Relaxed structures from a DFT study of an O vacancy in amorphous In-Zn oxide (In:Zn = 1:5)

They can include metastable forms and reference structures, such as a clean host or a free molecule. Learned potentials proposed many of the starting structures, and made any amorphous part.

A periodic cell (In12O77Zn60, charge +2), relaxed in r2SCAN:
149
Lattice="12.1805 0 0 0 12.1805 0 0 0 12.1805" pbc="T T T"
Zn 1.03 12.144 0.218
O 4.978 10.601 0.256
O 0.883 1.913 0.718
Zn 5.115 2.783 0.798
Zn 6.741 10.822 0.876
Zn 9.202 9.03 1.028
In 10.962 2.108 1.136
O 8.761 7.081 1.108
In 1.212 4.291 1.212
O 4.333 1.038 1.303
O 11.175 4.208 1.278
O 1.044 6.426 1.251
Zn 2.977 6.738 1.317
Zn 10.738 6.825 1.342
Zn 7.828 1.035 1.374
Zn 7.792 4.592 1.401
O 9.711 0.483 1.544
O 6.938 2.709 1.479
O 3.372 3.702 1.486
O 4.06 8.32 1.549
Zn 3.566 10.236 1.545
O 1.727 10.885 1.517
Zn 0.693 9.22 1.612
O 6.117 5.707 1.676
Zn 2.666 1.884 1.945
O 10.97 8.897 1.897
O 7.446 9.319 1.928
Zn 7.101 7.323 2.207
O 6.836 11.952 2.642
Zn 4.633 4.869 2.733
Zn 4.917 0.152 3.015
O 8.531 4.306 3.2
Zn 10.496 4.367 3.243
O 10.851 6.338 3.228
O 11.025 2.227 3.268
O 1.124 4.424 3.343
O 3.333 6.17 3.295
Zn 7.122 2.765 3.394
Zn 0.65 6.437 3.36
O 1.471 8.403 3.379
O 3.778 10.722 3.42
Zn 1.773 11.387 3.441
Zn 10.391 0.377 3.461
Zn 3.605 8.143 3.486
O 1.996 1.212 3.606
O 11.919 11.299 3.696
Zn 10.966 9.601 3.762
In 7.658 10.412 3.752
O 5.718 3.984 4.094
O 7.371 6.953 4.143
Zn 9.391 7.095 4.199
In 0.585 2.733 4.403
O 9.186 9.19 4.43
Zn 7.335 5.059 4.641
O 7.813 1.721 4.765
Zn 2.573 5.191 4.9
O 4.783 0.472 4.987
O 11.044 3.929 5.271
O 4.327 8.446 5.254
Zn 4.581 10.534 5.263
O 10.031 0.346 5.427
Zn 6.215 7.937 5.389
In 1.216 8.514 5.43
O 6.553 9.991 5.435
O 0.962 6.377 5.459
In 2.815 0.996 5.64
In 9.478 2.583 5.637
O 2.759 3.204 5.571
Zn 4.724 3.643 5.691
O 1.992 11.118 5.679
O 11.631 9.482 5.822
In 12.041 11.696 5.821
Zn 6.412 1.069 5.87
O 0.611 1.485 6.089
O 9.868 6.865 6.116
O 8.075 4.219 6.324
O 4.108 5.464 6.288
Zn 8.834 8.611 6.328
In 11.567 5.487 6.591
Zn 3.758 7.319 6.783
O 7.238 7.513 7.021
O 5.499 2.481 7.075
O 2.223 8.475 7.213
O 7.199 0.181 7.449
Zn 2.754 10.412 7.415
Zn 6.681 10.473 7.365
O 4.614 10.935 7.497
In 9.284 12.175 7.488
Zn 2.526 3.21 7.559
In 8.553 5.88 7.583
O 10.007 2.123 7.679
Zn 11.972 2.346 7.684
O 0.698 4.113 7.729
Zn 10.976 9.59 7.663
O 9.007 9.96 7.706
O 2.988 1.25 7.789
Zn 7.103 3.258 7.793
O 11.314 11.523 7.797
Zn 4.89 0.86 8.143
Zn 4.776 5.104 8.172
O 10.444 5.453 8.411
O 4.526 7.053 8.568
O 6.72 5.137 8.752
Zn 1.108 8.565 8.822
O 3.272 4.246 9.029
O 1.609 10.529 9.001
In 6.467 7.521 9.075
Zn 2.049 0.336 9.223
O 6.678 9.637 9.168
O 0.454 1.487 9.348
Zn 1.374 5.014 9.288
O 11.385 8.668 9.281
O 7.637 2.476 9.507
Zn 4.93 10.45 9.522
Zn 9.575 2.227 9.639
Zn 10.571 6.923 9.648
O 8.592 7.378 9.602
Zn 8.613 9.467 9.637
Zn 11.453 12.117 9.608
O 9.329 0.184 9.712
O 1.461 6.874 9.743
O 5.319 0.2 9.947
Zn 7.256 0.582 10.064
Zn 3.368 7.265 10.089
Zn 7.001 4.015 10.479
O 3.826 9.14 10.454
Zn 0.474 2.557 10.901
Zn 2.205 10.116 10.886
Zn 3.401 4.255 11.001
Zn 11.394 9.596 11.104
O 2.518 12.087 11.091
O 10.646 2.721 11.183
O 1.415 4.197 11.209
O 6.278 7.372 11.245
O 5.286 3.898 11.401
O 9.449 9.715 11.39
O 10.984 6.436 11.519
Zn 8.229 6.797 11.459
O 11.568 11.593 11.453
Zn 0.729 6.957 11.553
Zn 4.365 0.149 11.688
Zn 10.29 4.602 11.684
O 8.314 4.801 11.697
O 3.549 6.17 11.702
Zn 9.553 11.726 11.72
O 0.897 8.941 11.8
O 7.625 12.133 11.927
Zn 5.027 8.667 11.994
Zn 5.438 5.799 12.06

A periodic cell (In12O77Zn60, charge +2), relaxed in HSE06:
149
Lattice="12.1805 0 0 0 12.1805 0 0 0 12.1805" pbc="T T T"
Zn 1.027 12.126 0.228
O 4.971 10.59 0.274
O 0.877 1.902 0.715
Zn 5.119 2.781 0.804
Zn 6.733 10.826 0.877
Zn 9.207 9.024 1.016
In 10.972 2.115 1.127
O 8.768 7.084 1.098
In 1.207 4.288 1.206
O 1.046 6.412 1.243
O 4.335 1.039 1.301
O 11.18 4.202 1.263
Zn 2.972 6.732 1.321
Zn 10.739 6.824 1.34
Zn 7.833 1.023 1.378
Zn 7.775 4.577 1.397
O 9.724 0.507 1.535
O 6.938 2.695 1.495
O 3.367 3.708 1.48
O 1.725 10.875 1.538
O 4.047 8.311 1.567
Zn 0.694 9.214 1.61
Zn 3.57 10.226 1.578
O 6.113 5.707 1.677
Zn 2.672 1.889 1.943
O 10.972 8.897 1.897
O 7.449 9.314 1.916
Zn 7.122 7.31 2.208
Zn 4.634 4.875 2.747
O 6.851 11.935 2.653
Zn 4.928 0.158 3.022
O 11.039 2.244 3.247
O 8.531 4.316 3.194
Zn 10.495 4.359 3.236
O 10.857 6.328 3.222
O 1.114 4.397 3.33
O 3.311 6.151 3.306
Zn 0.655 6.407 3.349
Zn 7.129 2.787 3.407
O 1.459 8.386 3.405
O 3.792 10.736 3.435
Zn 10.403 0.409 3.466
Zn 3.583 8.119 3.508
Zn 1.779 11.397 3.458
O 2.002 1.225 3.608
In 7.641 10.374 3.735
O 11.909 11.316 3.707
Zn 10.963 9.625 3.752
O 5.723 3.999 4.107
O 7.388 6.959 4.143
Zn 9.411 7.098 4.204
In 0.579 2.721 4.391
O 9.19 9.202 4.42
Zn 7.348 5.065 4.64
O 7.824 1.746 4.778
Zn 2.564 5.177 4.922
O 4.785 0.495 4.99
O 11.032 3.913 5.276
O 4.352 8.434 5.25
Zn 4.596 10.534 5.265
O 10.039 0.37 5.437
Zn 6.233 7.938 5.393
In 1.149 8.453 5.437
O 6.568 9.99 5.427
O 0.932 6.341 5.468
In 2.821 1.01 5.636
O 2.77 3.202 5.579
In 9.474 2.587 5.663
Zn 4.729 3.645 5.699
O 1.985 11.169 5.671
O 11.631 9.498 5.829
In 12.043 11.713 5.819
Zn 6.421 1.076 5.87
O 0.609 1.501 6.076
O 9.877 6.867 6.118
O 8.082 4.233 6.336
O 4.095 5.461 6.303
Zn 8.848 8.618 6.324
In 11.548 5.454 6.595
Zn 3.763 7.329 6.778
O 7.252 7.514 7.028
O 5.506 2.481 7.082
O 2.204 8.47 7.175
O 7.218 0.179 7.437
Zn 2.734 10.409 7.375
Zn 6.685 10.482 7.36
In 9.29 0.002 7.486
O 4.606 10.921 7.477
Zn 2.524 3.207 7.566
In 8.551 5.892 7.576
O 10.006 2.126 7.685
Zn 11.975 2.34 7.681
O 0.691 4.114 7.738
Zn 10.984 9.625 7.677
O 9.018 9.968 7.702
O 2.982 1.245 7.785
Zn 7.098 3.272 7.8
O 11.317 11.549 7.79
Zn 4.878 0.863 8.144
Zn 4.768 5.121 8.179
O 10.429 5.465 8.397
O 4.538 7.068 8.564
O 6.722 5.143 8.751
Zn 1.123 8.557 8.813
O 3.275 4.245 9.037
O 1.628 10.519 8.984
In 6.472 7.522 9.075
Zn 2.04 0.326 9.223
O 6.677 9.628 9.154
Zn 1.388 5.011 9.293
O 11.399 8.666 9.268
O 0.46 1.492 9.35
O 7.628 2.477 9.513
Zn 4.928 10.439 9.496
Zn 9.561 2.23 9.64
Zn 10.564 6.932 9.641
O 8.585 7.38 9.604
Zn 8.608 9.463 9.63
Zn 11.433 12.15 9.61
O 9.33 0.19 9.707
O 1.475 6.874 9.738
O 5.309 0.188 9.941
Zn 7.243 0.588 10.074
Zn 3.38 7.264 10.087
Zn 6.996 4.016 10.477
O 3.83 9.14 10.454
Zn 0.468 2.554 10.91
Zn 2.208 10.111 10.874
Zn 3.403 4.26 11.011
Zn 11.398 9.599 11.09
O 2.508 12.076 11.094
O 10.643 2.72 11.182
O 1.416 4.19 11.216
O 6.27 7.37 11.239
O 5.288 3.898 11.409
O 9.451 9.718 11.384
O 11.572 11.586 11.443
O 10.987 6.434 11.507
Zn 8.216 6.788 11.457
Zn 0.727 6.959 11.545
Zn 4.351 0.123 11.691
Zn 10.288 4.602 11.682
O 8.311 4.797 11.699
O 3.553 6.176 11.705
Zn 9.555 11.725 11.715
O 0.898 8.94 11.797
O 7.625 12.132 11.929
Zn 5.005 8.66 12.003
Zn 5.435 5.799 12.064

A periodic cell (In12O77Zn60, charge +2), relaxed in r2SCAN:
149
Lattice="12.1805 0 0 0 12.1805 0 0 0 12.1805" pbc="T T T"
Zn 1.075 12.024 0.245
O 5.019 10.578 0.34
O 0.923 1.826 0.717
Zn 5.104 2.706 0.827
Zn 9.055 9.088 0.96
In 11.002 1.989 1.12
O 8.674 7.14 1.083
Zn 6.753 10.89 1.051
In 1.232 4.241 1.232
Zn 10.647 6.868 1.25
Zn 7.821 1.074 1.311
O 11.212 4.077 1.283
O 1.076 6.382 1.273
O 4.356 0.97 1.351
Zn 2.981 6.732 1.354
O 11.02 8.905 1.38
O 9.684 0.433 1.493
O 3.347 3.636 1.537
Zn 0.887 9.07 1.521
O 6.884 2.689 1.636
Zn 7.721 4.535 1.553
O 4.161 8.253 1.616
O 1.816 10.798 1.566
Zn 3.679 10.187 1.69
O 6.099 5.725 1.782
Zn 2.685 1.79 1.978
O 7.519 9.439 2.11
Zn 7.092 7.417 2.245
Zn 4.593 4.761 2.75
O 6.957 12.066 2.764
Zn 5.023 0.161 3.14
O 10.742 6.271 3.093
Zn 10.474 4.293 3.184
O 11.008 2.132 3.277
O 3.331 6.134 3.321
Zn 11.158 9.452 3.301
Zn 10.395 0.304 3.443
O 8.508 4.163 3.365
O 1.1 4.381 3.362
Zn 0.508 6.361 3.355
O 0.808 8.421 3.415
Zn 4.192 7.872 3.509
O 3.87 10.748 3.521
Zn 1.802 11.322 3.48
O 1.994 1.143 3.631
Zn 7.062 2.573 3.561
O 11.924 11.217 3.649
In 8.065 10.669 3.959
O 5.668 3.913 4.142
O 7.383 6.937 4.145
Zn 9.361 7.044 4.166
O 9.492 9.081 4.213
In 0.574 2.658 4.398
Zn 7.208 5.074 4.643
Zn 2.508 5.149 4.912
O 4.799 0.543 5.087
O 7.74 1.747 5.11
O 11.049 3.943 5.246
O 9.659 11.816 5.184
O 4.539 8.342 5.265
Zn 4.724 10.471 5.304
O 0.915 6.332 5.422
In 1.148 8.469 5.448
O 6.74 10.066 5.423
Zn 6.51 8.071 5.463
O 2.649 3.118 5.583
O 1.903 10.994 5.641
In 2.785 0.885 5.677
In 9.317 2.909 5.676
Zn 4.633 3.578 5.713
In 11.94 11.51 5.761
O 0.462 1.336 6.012
O 9.918 6.868 6.079
Zn 6.288 1.018 6.239
Zn 9.72 8.846 6.17
O 11.666 9.4 6.269
O 8.011 4.439 6.398
O 3.953 5.344 6.376
In 11.559 5.479 6.592
Zn 3.863 7.262 6.772
O 5.493 2.616 7.2
O 7.105 7.506 7.173
O 2.241 8.331 7.17
O 4.631 10.542 7.348
Zn 2.749 10.28 7.356
Zn 6.799 10.302 7.383
In 9.222 12.159 7.386
O 9.927 2.094 7.562
Zn 11.921 2.165 7.64
Zn 2.41 3.222 7.551
In 8.571 6.104 7.631
O 7.183 0.063 7.693
O 9.114 9.911 7.708
O 2.894 1.194 7.78
O 0.625 4.025 7.783
O 11.28 11.738 7.777
Zn 7.121 3.427 7.856
Zn 4.768 4.989 8.229
Zn 11.141 9.864 8.153
O 10.482 5.52 8.416
O 4.438 6.895 8.623
Zn 4.546 1.766 8.729
Zn 1.121 8.406 8.781
O 6.703 5.159 8.895
O 1.56 10.428 8.913
O 3.6 3.649 9.073
In 6.352 7.508 9.144
Zn 1.979 0.215 9.179
O 6.659 9.632 9.249
O 0.448 1.452 9.35
Zn 4.912 10.579 9.332
Zn 0.982 4.912 9.407
O 7.611 2.492 9.513
O 11.479 8.634 9.515
Zn 9.53 2.208 9.614
O 8.575 7.336 9.642
Zn 8.593 9.415 9.61
Zn 11.353 0.014 9.706
O 9.333 0.199 9.711
O 1.456 6.725 9.736
Zn 10.551 6.945 9.726
O 5.167 0.34 9.93
Zn 7.18 0.528 9.899
Zn 3.335 7.26 10.143
O 3.906 9.146 10.377
Zn 6.995 3.998 10.563
Zn 2.242 10.054 10.787
Zn 0.505 2.447 10.944
Zn 3.404 4.238 10.945
O 2.506 12.005 11.063
O 10.656 2.664 11.153
O 1.415 4.132 11.19
O 6.237 7.327 11.297
O 9.39 9.743 11.343
Zn 11.392 9.544 11.403
O 5.281 3.882 11.497
O 11.008 6.314 11.531
Zn 8.166 6.707 11.468
O 11.571 11.558 11.512
Zn 0.74 6.893 11.566
Zn 4.353 0.075 11.721
Zn 10.262 4.506 11.741
O 3.518 6.12 11.726
Zn 9.45 11.714 11.684
O 8.298 4.733 11.84
O 1.061 8.848 11.769
Zn 5.083 8.737 11.938
O 7.514 12.162 11.892
Zn 5.404 5.779 12.164

A periodic cell (In12O77Zn60, charge +2), relaxed in HSE06:
149
Lattice="12.1805 0 0 0 12.1805 0 0 0 12.1805" pbc="T T T"
Zn 1.073 12.017 0.244
O 5.019 10.571 0.355
O 0.914 1.817 0.719
Zn 5.114 2.701 0.842
Zn 9.069 9.09 0.956
In 11.01 1.991 1.124
O 8.682 7.148 1.068
Zn 6.751 10.892 1.059
In 1.225 4.237 1.232
Zn 10.648 6.875 1.248
O 4.354 0.971 1.349
Zn 7.829 1.063 1.323
O 11.217 4.066 1.276
O 1.078 6.365 1.264
Zn 2.978 6.72 1.35
O 11.024 8.907 1.396
O 9.7 0.448 1.492
O 3.341 3.644 1.533
Zn 7.706 4.53 1.548
Zn 0.871 9.081 1.518
O 6.892 2.679 1.648
O 4.135 8.252 1.623
O 1.812 10.795 1.577
Zn 3.677 10.187 1.705
O 6.096 5.733 1.781
Zn 2.689 1.797 1.976
O 7.537 9.447 2.108
Zn 7.123 7.415 2.247
Zn 4.596 4.769 2.759
O 6.966 12.056 2.775
Zn 5.03 0.162 3.147
O 10.744 6.259 3.086
Zn 10.474 4.283 3.185
O 11.021 2.137 3.269
O 3.312 6.12 3.327
Zn 0.506 6.343 3.339
Zn 11.165 9.464 3.312
O 8.509 4.178 3.356
O 1.086 4.358 3.355
O 0.809 8.41 3.43
Zn 10.401 0.318 3.457
Zn 4.16 7.856 3.515
O 3.878 10.754 3.53
Zn 1.807 11.336 3.488
O 2.002 1.156 3.634
Zn 7.076 2.606 3.573
O 11.926 11.225 3.671
In 8.062 10.66 3.959
O 7.402 6.942 4.144
O 5.673 3.933 4.154
Zn 9.383 7.049 4.172
O 9.495 9.087 4.208
In 0.572 2.645 4.389
Zn 7.224 5.082 4.643
Zn 2.495 5.134 4.923
O 4.804 0.569 5.085
O 7.756 1.775 5.119
O 9.639 11.807 5.172
O 11.035 3.929 5.257
O 4.557 8.327 5.258
Zn 4.732 10.456 5.302
O 0.887 6.297 5.428
O 6.748 10.06 5.418
Zn 6.52 8.068 5.463
In 1.09 8.405 5.455
O 2.658 3.114 5.581
O 1.915 11.057 5.648
In 2.802 0.899 5.672
In 9.313 2.921 5.714
Zn 4.638 3.587 5.722
In 11.963 11.523 5.768
O 0.448 1.352 6.005
O 9.936 6.881 6.082
Zn 6.3 1.035 6.233
Zn 9.724 8.862 6.159
O 11.673 9.418 6.258
O 8.021 4.453 6.412
O 3.935 5.343 6.387
In 11.544 5.451 6.598
Zn 3.864 7.266 6.768
O 2.222 8.326 7.135
O 5.494 2.624 7.21
O 7.106 7.491 7.174
Zn 2.733 10.273 7.321
O 4.62 10.534 7.341
Zn 6.79 10.317 7.378
In 9.227 12.152 7.375
Zn 2.406 3.213 7.545
O 9.926 2.084 7.566
Zn 11.92 2.167 7.64
In 8.58 6.123 7.617
O 7.199 0.064 7.677
O 9.123 9.914 7.707
O 2.891 1.195 7.776
O 0.626 4.03 7.791
O 11.276 11.741 7.765
Zn 7.109 3.451 7.87
Zn 11.136 9.867 8.14
Zn 4.746 5.001 8.242
O 10.463 5.523 8.398
O 4.445 6.913 8.619
Zn 4.538 1.762 8.721
Zn 1.13 8.403 8.774
O 6.683 5.161 8.905
O 1.573 10.42 8.901
O 3.572 3.668 9.083
In 6.358 7.498 9.138
Zn 1.97 0.211 9.176
O 6.655 9.615 9.232
Zn 4.911 10.565 9.321
O 0.447 1.454 9.351
Zn 1.054 4.903 9.408
O 7.607 2.495 9.518
O 11.482 8.627 9.491
Zn 9.518 2.205 9.615
O 8.574 7.331 9.635
Zn 8.584 9.407 9.605
Zn 11.342 0.032 9.701
O 9.332 0.201 9.706
O 1.471 6.729 9.734
Zn 10.549 6.939 9.719
O 5.164 0.334 9.927
Zn 7.175 0.537 9.909
Zn 3.349 7.259 10.146
O 3.902 9.147 10.386
Zn 6.992 3.997 10.566
Zn 2.238 10.053 10.78
Zn 0.49 2.447 10.95
Zn 3.412 4.224 10.976
O 2.501 11.998 11.062
O 10.65 2.659 11.157
O 1.42 4.12 11.201
O 6.232 7.328 11.286
O 9.392 9.744 11.336
Zn 11.391 9.548 11.376
O 5.287 3.876 11.511
O 11.008 6.31 11.523
Zn 8.157 6.704 11.462
O 11.576 11.552 11.497
Zn 0.735 6.896 11.559
Zn 4.347 0.055 11.722
Zn 10.26 4.502 11.746
O 3.526 6.119 11.726
Zn 9.452 11.714 11.676
O 8.297 4.735 11.84
O 1.052 8.848 11.764
Zn 5.066 8.731 11.945
O 7.52 12.162 11.901
Zn 5.407 5.78 12.162

A periodic cell (In12O77Zn60, charge +2), relaxed in r2SCAN:
149
Lattice="12.1805 0 0 0 12.1805 0 0 0 12.1805" pbc="T T T"
O 4.96 10.578 0.286
Zn 1.048 12.09 0.282
O 0.897 1.874 0.762
Zn 5.09 2.745 0.865
Zn 9.073 8.958 0.908
Zn 6.709 10.837 0.915
O 8.719 7.032 1.107
In 10.98 2.046 1.191
O 4.316 0.99 1.335
O 11.186 4.157 1.327
In 1.218 4.28 1.281
O 1.052 6.428 1.297
Zn 10.716 6.8 1.303
Zn 7.819 1.035 1.438
Zn 7.772 4.571 1.447
Zn 2.994 6.714 1.371
O 11.016 8.893 1.519
O 9.687 0.45 1.627
O 6.912 2.695 1.552
O 3.36 3.67 1.574
O 4.052 8.31 1.598
Zn 0.881 9.046 1.589
Zn 3.586 10.238 1.607
O 1.727 10.838 1.591
O 6.09 5.681 1.721
O 7.417 9.294 1.93
Zn 2.656 1.835 1.993
Zn 7.054 7.307 2.22
O 6.838 11.929 2.685
Zn 4.607 4.853 2.796
Zn 4.917 0.119 3.066
O 8.527 4.315 3.245
O 10.843 6.368 3.188
Zn 10.961 9.718 3.239
O 11.035 2.2 3.311
Zn 10.495 4.369 3.265
O 3.315 6.179 3.343
O 1.114 4.415 3.407
Zn 0.631 6.426 3.4
O 1.406 8.41 3.437
Zn 7.11 2.78 3.463
O 3.799 10.672 3.494
Zn 1.763 11.324 3.511
Zn 10.322 0.402 3.563
O 1.975 1.158 3.645
Zn 3.636 8.147 3.559
In 7.714 10.379 3.746
O 11.877 11.275 3.753
O 7.396 6.98 4.145
O 5.711 4.002 4.159
Zn 9.371 7.092 4.168
O 9.387 9.235 4.246
In 0.586 2.705 4.45
Zn 7.319 5.092 4.679
O 7.819 1.733 4.823
Zn 2.546 5.181 4.945
O 4.785 0.462 5.022
O 11.03 3.936 5.277
O 4.415 8.429 5.293
Zn 4.658 10.507 5.333
O 6.643 10.003 5.437
O 10.002 0.339 5.506
O 0.928 6.392 5.474
Zn 6.33 7.97 5.465
In 1.079 8.542 5.482
O 2.739 3.149 5.592
In 2.799 0.937 5.663
In 9.448 2.64 5.71
Zn 4.697 3.613 5.735
O 1.907 11.059 5.683
Zn 6.422 1.039 5.915
In 11.98 11.665 5.883
O 0.589 1.45 6.125
O 9.925 6.91 6.068
Zn 9.654 8.856 6.202
O 11.592 9.504 6.215
O 4.029 5.416 6.336
O 8.073 4.283 6.367
In 11.579 5.468 6.61
Zn 3.778 7.308 6.778
O 5.509 2.457 7.103
O 7.127 7.433 7.111
O 2.209 8.434 7.197
Zn 2.753 10.358 7.406
Zn 6.862 10.353 7.363
O 7.178 0.121 7.494
O 4.612 10.881 7.468
In 9.263 0.045 7.566
Zn 2.512 3.145 7.58
In 8.569 6.006 7.552
O 9.982 2.172 7.736
Zn 11.959 2.297 7.729
O 0.684 4.073 7.739
O 9.093 9.97 7.712
O 2.986 1.183 7.801
Zn 7.066 3.333 7.828
O 11.327 11.732 7.922
Zn 4.902 0.806 8.14
Zn 11.139 9.857 8.138
Zn 4.719 5.076 8.216
O 10.434 5.492 8.388
O 4.46 7.014 8.597
O 6.645 5.106 8.83
Zn 1.135 8.475 8.833
O 1.582 10.478 8.979
O 3.245 4.159 9.073
In 6.412 7.46 9.108
Zn 2.016 0.283 9.229
O 6.699 9.583 9.168
Zn 1.373 4.951 9.299
O 0.496 1.521 9.415
O 7.597 2.467 9.527
O 11.451 8.625 9.496
Zn 4.957 10.411 9.465
O 8.585 7.325 9.628
Zn 8.62 9.384 9.615
Zn 9.525 2.279 9.695
Zn 10.57 6.895 9.693
Zn 11.395 0.086 9.783
O 9.31 0.229 9.786
O 1.468 6.799 9.755
O 5.301 0.155 9.959
Zn 7.22 0.587 10.109
Zn 3.355 7.244 10.137
O 3.859 9.121 10.444
Zn 6.946 3.989 10.517
Zn 2.225 10.081 10.854
Zn 0.501 2.558 10.982
Zn 3.387 4.229 11.038
O 2.492 12.04 11.108
O 10.652 2.671 11.234
O 1.41 4.21 11.282
O 6.256 7.336 11.281
Zn 11.411 9.551 11.355
O 9.417 9.726 11.357
O 5.253 3.86 11.472
O 10.999 6.354 11.538
Zn 8.19 6.705 11.454
Zn 0.747 6.879 11.565
O 11.546 11.574 11.566
Zn 4.342 0.109 11.694
Zn 10.28 4.541 11.746
O 8.301 4.729 11.738
O 3.533 6.149 11.748
O 1.013 8.869 11.811
Zn 9.505 11.703 11.761
Zn 5.009 8.654 12.019
O 7.595 12.151 11.977
Zn 5.417 5.768 12.105

A periodic cell (In12O77Zn60, charge +2), relaxed in HSE06:
149
Lattice="12.1805 0 0 0 12.1805 0 0 0 12.1805" pbc="T T T"
O 4.957 10.569 0.302
Zn 1.044 12.076 0.286
O 0.89 1.862 0.762
Zn 5.094 2.742 0.875
Zn 9.09 8.956 0.904
Zn 6.706 10.84 0.912
O 8.73 7.037 1.095
In 10.988 2.053 1.186
O 4.316 0.99 1.335
O 11.192 4.151 1.315
In 1.212 4.281 1.279
O 1.051 6.418 1.292
Zn 10.722 6.802 1.304
Zn 7.826 1.02 1.441
Zn 7.753 4.551 1.446
Zn 2.987 6.709 1.374
O 11.018 8.892 1.546
O 9.702 0.475 1.624
O 6.912 2.678 1.572
O 3.352 3.677 1.57
O 4.036 8.305 1.61
Zn 0.869 9.052 1.587
Zn 3.59 10.231 1.634
O 1.726 10.831 1.603
O 6.087 5.681 1.721
O 7.423 9.29 1.914
Zn 2.658 1.842 1.987
Zn 7.08 7.292 2.217
O 6.849 11.912 2.693
Zn 4.609 4.858 2.808
Zn 4.927 0.127 3.074
O 8.526 4.323 3.242
O 10.846 6.354 3.186
O 11.052 2.221 3.295
Zn 10.495 4.358 3.262
Zn 10.962 9.734 3.255
O 1.105 4.394 3.398
O 3.297 6.162 3.35
Zn 0.633 6.405 3.392
Zn 7.117 2.797 3.479
O 1.393 8.402 3.456
O 3.809 10.69 3.506
Zn 1.769 11.339 3.519
Zn 10.341 0.433 3.57
O 1.983 1.175 3.648
Zn 3.617 8.124 3.572
In 7.686 10.34 3.729
O 11.873 11.293 3.761
O 7.41 6.986 4.144
O 5.716 4.014 4.171
Zn 9.387 7.095 4.17
O 9.377 9.252 4.238
In 0.585 2.697 4.442
Zn 7.329 5.097 4.68
O 7.834 1.756 4.84
O 4.789 0.484 5.027
Zn 2.539 5.168 4.962
O 11.02 3.923 5.287
O 4.426 8.417 5.288
Zn 4.664 10.506 5.335
O 6.648 9.996 5.43
O 10.017 0.362 5.516
O 0.906 6.367 5.48
Zn 6.338 7.965 5.469
In 1.039 8.494 5.484
O 2.749 3.149 5.599
In 2.808 0.953 5.66
In 9.445 2.647 5.738
Zn 4.702 3.614 5.745
O 1.909 11.11 5.683
Zn 6.433 1.045 5.92
In 11.989 11.685 5.88
O 0.59 1.467 6.116
O 9.935 6.921 6.067
Zn 9.657 8.871 6.185
O 11.598 9.517 6.193
O 4.019 5.413 6.349
O 8.081 4.298 6.382
In 11.57 5.444 6.609
Zn 3.779 7.314 6.778
O 5.517 2.456 7.111
O 7.124 7.41 7.115
O 2.192 8.434 7.167
Zn 2.731 10.362 7.378
Zn 6.875 10.361 7.358
O 7.204 0.116 7.483
In 8.581 6.021 7.538
O 4.599 10.876 7.458
In 9.276 0.049 7.561
Zn 2.507 3.145 7.586
O 9.984 2.172 7.743
Zn 11.963 2.297 7.728
O 0.679 4.079 7.747
O 9.104 9.974 7.708
O 2.978 1.183 7.797
Zn 7.059 3.35 7.841
O 11.333 11.738 7.911
Zn 4.887 0.809 8.144
Zn 11.139 9.864 8.114
Zn 4.705 5.091 8.227
O 10.431 5.511 8.369
O 4.467 7.029 8.596
O 6.629 5.105 8.843
Zn 1.143 8.472 8.825
O 1.59 10.472 8.971
O 3.243 4.158 9.084
In 6.416 7.448 9.106
O 6.698 9.563 9.15
Zn 2.009 0.281 9.231
Zn 1.385 4.952 9.306
O 0.498 1.524 9.418
Zn 4.96 10.398 9.442
O 7.592 2.466 9.536
O 11.453 8.627 9.467
O 8.581 7.318 9.626
Zn 8.614 9.372 9.609
Zn 9.515 2.275 9.697
Zn 10.565 6.903 9.689
Zn 11.389 0.103 9.775
O 9.315 0.23 9.776
O 1.476 6.804 9.752
O 5.297 0.144 9.954
Zn 7.213 0.59 10.112
Zn 3.362 7.246 10.139
O 3.861 9.123 10.446
Zn 6.939 3.983 10.521
Zn 2.227 10.079 10.846
Zn 0.492 2.554 10.992
Zn 3.386 4.232 11.05
O 2.485 12.033 11.11
O 10.648 2.669 11.237
O 1.408 4.202 11.292
O 6.248 7.332 11.275
Zn 11.414 9.558 11.319
O 9.419 9.723 11.351
O 5.252 3.857 11.484
O 11 6.353 11.529
Zn 8.177 6.695 11.454
O 11.549 11.569 11.55
Zn 0.744 6.885 11.559
Zn 4.332 0.086 11.696
Zn 10.277 4.541 11.748
O 8.296 4.724 11.743
Zn 9.509 11.701 11.747
O 3.534 6.153 11.751
O 1.005 8.872 11.805
Zn 4.991 8.648 12.025
O 7.602 12.149 11.977
Zn 5.412 5.766 12.108
